Relaxed structures: Pm-3n V3Ge(110) on P63/mmc Zn(10-10)

2 cells of V3Ge(110) on 5 of Zn(10-10), with [001] along [0001]; the film is strained by −0.1% and −1.8% in the plane and +1.0% along its normal. The learned potential PET-MAD placed the film on the substrate, for up to three pairs of terminations. DFT then relaxed up to 6 Å on each side of the interface, with the rest of the substrate held and the rest of the film rigid, and the same atoms of each slab alone.

The interface (16 Ge, 48 V and 60 Zn atoms), relaxed in r2SCAN+rVV10:
124
Lattice="0 4.7273 0 -13.1388 0 0 0 0 40.32" pbc="T T F"
Zn -11.825 3.541 7.305
Zn -9.197 3.541 7.305
Zn -6.569 3.541 7.305
Zn -3.941 3.541 7.305
Zn -1.313 3.541 7.305
Zn -10.513 1.18 7.656
Zn -7.885 1.18 7.656
Zn -5.257 1.18 7.656
Zn -2.629 1.18 7.656
Zn -0.002 1.18 7.656
Zn -10.513 3.553 9.613
Zn -7.886 3.553 9.613
Zn -5.258 3.553 9.613
Zn -2.63 3.553 9.613
Zn -0.002 3.553 9.613
Zn -11.827 1.189 10.129
Zn -9.199 1.189 10.129
Zn -6.571 1.189 10.129
Zn -3.944 1.189 10.129
Zn -1.316 1.189 10.129
Zn -11.826 3.545 11.836
Zn -9.198 3.545 11.836
Zn -6.57 3.545 11.836
Zn -3.942 3.545 11.836
Zn -1.315 3.545 11.836
Zn -10.511 1.182 12.519
Zn -7.883 1.182 12.519
Zn -5.255 1.182 12.519
Zn -2.628 1.182 12.519
Zn 0 1.182 12.519
Zn -10.511 3.546 14.036
Zn -7.883 3.546 14.036
Zn -5.255 3.546 14.036
Zn -2.628 3.546 14.036
Zn 0 3.546 14.036
Zn -1.307 0.978 14.744
Zn -3.983 1.245 14.738
Zn -8.971 1.179 14.821
Zn -11.86 1.275 14.751
Zn -6.626 0.097 15.94
Zn -6.835 2.446 15.994
Zn -1.359 2.925 16.267
Zn -4.058 3.789 16.305
Zn -11.879 3.887 16.314
Zn -9.152 3.86 16.605
Zn -10.509 1.579 16.81
Zn -2.182 0.526 17.128
Zn -4.662 1.558 17.137
Zn -12.994 1.294 17.932
Zn -6.861 1.243 18.321
Zn -6.811 3.606 18.267
Zn -0.206 3.659 18.366
Zn -10.698 0.02 18.801
Zn -2.739 2.533 18.779
Zn -9.295 2.418 18.854
Zn -4.119 0.001 18.957
Zn -5.103 2.394 19.744
Zn -8.4 0.059 19.796
Zn -1.758 0.194 19.757
Zn -11.67 2.447 19.751
V -5.94 0.026 20.692
V -12.447 0.103 20.672
V -7.564 2.417 20.69
V -0.993 2.527 20.702
V -10.043 3.635 21.421
V -3.444 3.618 21.409
V -10.031 1.269 21.452
V -3.434 1.264 21.482
V -7.542 0.085 22.248
V -0.969 0.082 22.228
V -5.927 2.439 22.233
V -12.509 2.456 22.23
Ge -11.66 0.088 23.141
Ge -5.085 0.074 23.139
Ge -8.395 2.45 23.139
Ge -1.82 2.458 23.151
V -9.185 0.084 23.947
V -10.871 2.452 23.945
V -2.617 0.095 23.95
V -4.296 2.441 23.952
V -6.737 1.265 24.825
V -0.169 1.267 24.822
V -6.742 3.627 24.82
V -0.171 3.636 24.82
V -10.874 0.087 25.633
V -4.302 0.085 25.63
V -9.176 2.448 25.63
V -2.607 2.448 25.637
Ge -8.382 0.087 26.482
Ge -1.812 0.087 26.482
Ge -11.668 2.448 26.48
Ge -5.098 2.448 26.48
V -12.475 0.084 27.335
V -5.905 0.084 27.335
V -7.574 2.451 27.336
V -1.004 2.451 27.336
V -10.026 1.268 28.162
V -3.456 1.268 28.162
V -10.025 3.63 28.162
V -3.455 3.63 28.162
V -7.571 0.085 29.004
V -1.002 0.085 29.004
V -12.479 2.45 29
V -5.909 2.45 29
Ge -11.679 0.085 29.832
Ge -5.109 0.085 29.832
Ge -8.373 2.449 29.833
Ge -1.804 2.449 29.833
V -9.273 0.085 30.677
V -2.703 0.085 30.677
V -10.78 2.449 30.678
V -4.21 2.449 30.678
V -6.742 1.269 31.494
V -0.173 1.269 31.494
V -6.741 3.633 31.494
V -0.171 3.633 31.494
V -10.948 0.088 32.387
V -4.378 0.088 32.387
V -9.106 2.45 32.386
V -2.536 2.45 32.386
Ge -8.414 0.086 33.067
Ge -1.845 0.086 33.067
Ge -11.642 2.452 33.068
Ge -5.072 2.452 33.068

The strained slab of Pm-3n V3Ge(110) alone (16 Ge and 48 V atoms), relaxed in r2SCAN+rVV10:
64
Lattice="0 4.7273 0 -13.1388 0 0 0 0 25.6" pbc="T T F"
V -12.31 0.073 6.621
V -5.74 0.073 6.621
V -7.773 2.438 6.621
V -1.203 2.438 6.621
V -10.042 1.268 7.462
V -3.473 1.268 7.462
V -10.04 3.631 7.466
V -3.47 3.631 7.466
V -7.529 0.082 7.992
V -0.96 0.082 7.992
V -12.552 2.445 7.992
V -5.982 2.445 7.992
Ge -11.71 0.083 9.08
Ge -5.141 0.083 9.08
Ge -8.37 2.446 9.08
Ge -1.801 2.446 9.08
V -9.23 0.082 9.875
V -2.66 0.082 9.875
V -10.851 2.446 9.874
V -4.282 2.446 9.874
V -6.756 1.264 10.718
V -0.186 1.264 10.718
V -6.756 3.628 10.718
V -0.186 3.628 10.718
V -10.876 0.083 11.537
V -4.307 0.083 11.537
V -9.203 2.446 11.537
V -2.633 2.446 11.537
Ge -8.397 0.083 12.389
Ge -1.828 0.083 12.389
Ge -11.683 2.445 12.387
Ge -5.113 2.445 12.387
V -12.49 0.081 13.242
V -5.921 0.081 13.242
V -7.589 2.448 13.243
V -1.02 2.448 13.243
V -10.041 1.265 14.069
V -3.472 1.265 14.069
V -10.04 3.627 14.069
V -3.471 3.627 14.069
V -7.587 0.081 14.911
V -1.017 0.081 14.911
V -12.494 2.446 14.907
V -5.925 2.446 14.907
Ge -11.694 0.082 15.739
Ge -5.125 0.082 15.739
Ge -8.389 2.445 15.74
Ge -1.819 2.445 15.74
V -9.288 0.082 16.584
V -2.719 0.082 16.584
V -10.795 2.445 16.585
V -4.226 2.445 16.585
V -6.758 1.265 17.401
V -0.189 1.265 17.401
V -6.756 3.629 17.401
V -0.187 3.629 17.401
V -10.963 0.085 18.294
V -4.394 0.085 18.294
V -9.121 2.447 18.293
V -2.552 2.447 18.293
Ge -8.43 0.083 18.974
Ge -1.86 0.083 18.974
Ge -11.657 2.448 18.975
Ge -5.088 2.448 18.975

The interface (16 Ge, 48 V and 60 Zn atoms), relaxed in r2SCAN+rVV10:
124
Lattice="0 4.7273 0 -13.1388 0 0 0 0 40.32" pbc="T T F"
Zn -11.825 3.541 7.059
Zn -9.197 3.541 7.059
Zn -6.569 3.541 7.059
Zn -3.941 3.541 7.059
Zn -1.313 3.541 7.059
Zn -10.513 1.18 7.41
Zn -7.885 1.18 7.41
Zn -5.257 1.18 7.41
Zn -2.629 1.18 7.41
Zn -0.002 1.18 7.41
Zn -10.513 3.553 9.367
Zn -7.886 3.553 9.367
Zn -5.258 3.553 9.367
Zn -2.63 3.553 9.367
Zn -0.002 3.553 9.367
Zn -11.827 1.189 9.883
Zn -9.199 1.189 9.883
Zn -6.571 1.189 9.883
Zn -3.944 1.189 9.883
Zn -1.316 1.189 9.883
Zn -11.826 3.545 11.591
Zn -9.198 3.545 11.591
Zn -6.57 3.545 11.591
Zn -3.942 3.545 11.591
Zn -1.315 3.545 11.591
Zn -10.511 1.182 12.273
Zn -7.883 1.182 12.273
Zn -5.255 1.182 12.273
Zn -2.628 1.182 12.273
Zn 0 1.182 12.273
Zn -10.511 3.546 13.79
Zn -7.883 3.546 13.79
Zn -5.255 3.546 13.79
Zn -2.628 3.546 13.79
Zn 0 3.546 13.79
Zn -11.793 1.19 14.359
Zn -1.374 1.245 14.403
Zn -9.166 1.132 14.545
Zn -6.601 1.084 14.483
Zn -3.944 1.433 14.511
Zn -11.789 2.995 16.146
Zn -6.563 3.058 16.15
Zn -9.183 3.256 16.246
Zn -0.05 0.508 16.297
Zn -1.359 3.031 16.269
Zn -5.118 0.513 16.459
Zn -10.636 0.633 16.63
Zn -2.551 0.675 16.672
Zn -8.076 0.861 17.031
Zn -3.899 2.956 16.987
Zn -12.335 1.572 18.424
Zn -12.743 3.922 18.374
Zn -6.016 1.721 18.494
Zn -6.019 4.083 18.474
Zn -2.035 2.765 18.91
Zn -8.503 2.874 18.87
Zn -9.899 0.467 19.032
Zn -3.441 0.488 18.995
Zn -1.083 0.487 19.894
Zn -7.643 0.53 19.966
Ge -10.955 2.854 20.087
Ge -4.396 2.869 20.113
V -11.736 0.468 20.818
V -0.298 2.837 20.793
V -5.163 0.506 20.867
V -6.865 2.899 20.851
V -2.709 1.662 21.619
V -9.279 4.014 21.607
V -2.708 4.02 21.632
V -9.288 1.673 21.654
V -6.795 0.487 22.437
V -0.226 0.466 22.398
V -11.785 2.825 22.46
V -5.209 2.844 22.495
Ge -10.923 0.469 23.312
Ge -4.34 0.481 23.328
Ge -7.653 2.848 23.33
Ge -1.076 2.834 23.311
V -8.453 0.482 24.126
V -1.87 0.476 24.118
V -10.11 2.836 24.141
V -3.53 2.842 24.144
V -12.57 1.657 24.986
V -5.996 1.659 24.999
V -12.567 4.015 24.988
V -5.995 4.02 24.998
V -10.118 0.471 25.82
V -3.549 0.471 25.82
V -8.453 2.837 25.819
V -1.883 2.837 25.819
Ge -7.643 0.473 26.674
Ge -1.074 0.473 26.674
Ge -10.929 2.835 26.672
Ge -4.359 2.835 26.672
V -11.736 0.471 27.527
V -5.167 0.471 27.527
V -6.835 2.838 27.529
V -0.266 2.838 27.529
V -9.285 1.652 28.343
V -2.716 1.652 28.343
V -9.285 4.022 28.343
V -2.716 4.022 28.343
V -6.824 0.474 29.198
V -0.255 0.474 29.198
V -11.71 2.838 29.223
V -5.141 2.838 29.223
Ge -10.924 0.474 29.993
Ge -4.355 0.474 29.993
Ge -7.657 2.838 29.994
Ge -1.087 2.838 29.994
V -8.542 0.475 30.901
V -1.973 0.475 30.901
V -10.066 2.838 31.029
V -3.497 2.838 31.029
V -12.587 1.641 31.632
V -6.018 1.641 31.632
V -12.582 4.035 31.638
V -6.013 4.035 31.638
V -10.15 0.476 32.488
V -3.581 0.476 32.488
V -8.265 2.84 32.537
V -1.695 2.84 32.537
Ge -7.644 0.475 33.303
Ge -1.074 0.475 33.303

The strained slab of Pm-3n V3Ge(110) alone (16 Ge and 48 V atoms), relaxed in r2SCAN+rVV10:
64
Lattice="0 4.7273 0 -13.1388 0 0 0 0 26.88" pbc="T T F"
Ge -10.843 2.823 6.779
Ge -4.274 2.827 6.779
V -11.444 0.459 7.552
V -4.874 0.464 7.552
V -6.802 2.829 7.639
V -0.233 2.818 7.639
V -9.269 1.619 8.469
V -2.7 1.62 8.468
V -9.27 4.029 8.469
V -2.7 4.031 8.47
V -6.754 0.461 9.084
V -0.185 0.462 9.084
V -11.794 2.824 9.18
V -5.224 2.825 9.18
Ge -10.937 0.461 10.102
Ge -4.368 0.462 10.102
Ge -7.627 2.825 10.109
Ge -1.058 2.825 10.109
V -8.45 0.462 10.892
V -1.881 0.462 10.892
V -10.102 2.824 10.921
V -3.533 2.825 10.921
V -12.573 1.637 11.758
V -6.004 1.637 11.758
V -12.573 4.013 11.758
V -6.004 4.013 11.758
V -10.129 0.46 12.586
V -3.56 0.46 12.586
V -8.464 2.825 12.585
V -1.894 2.825 12.585
Ge -7.654 0.462 13.44
Ge -1.085 0.462 13.44
Ge -10.94 2.824 13.439
Ge -4.37 2.824 13.439
V -11.747 0.46 14.293
V -5.178 0.46 14.293
V -6.846 2.827 14.295
V -0.277 2.827 14.295
V -9.296 1.641 15.109
V -2.726 1.641 15.109
V -9.296 4.011 15.109
V -2.727 4.011 15.109
V -6.835 0.462 15.964
V -0.266 0.462 15.964
V -11.721 2.827 15.989
V -5.152 2.827 15.989
Ge -10.935 0.462 16.759
Ge -4.366 0.462 16.759
Ge -7.668 2.827 16.76
Ge -1.098 2.827 16.76
V -8.553 0.464 17.667
V -1.984 0.464 17.667
V -10.077 2.827 17.796
V -3.508 2.827 17.796
V -12.598 1.63 18.398
V -6.029 1.63 18.398
V -12.593 4.023 18.404
V -6.024 4.023 18.404
V -10.161 0.464 19.254
V -3.592 0.464 19.254
V -8.276 2.829 19.303
V -1.706 2.829 19.303
Ge -7.655 0.464 20.069
Ge -1.085 0.464 20.069
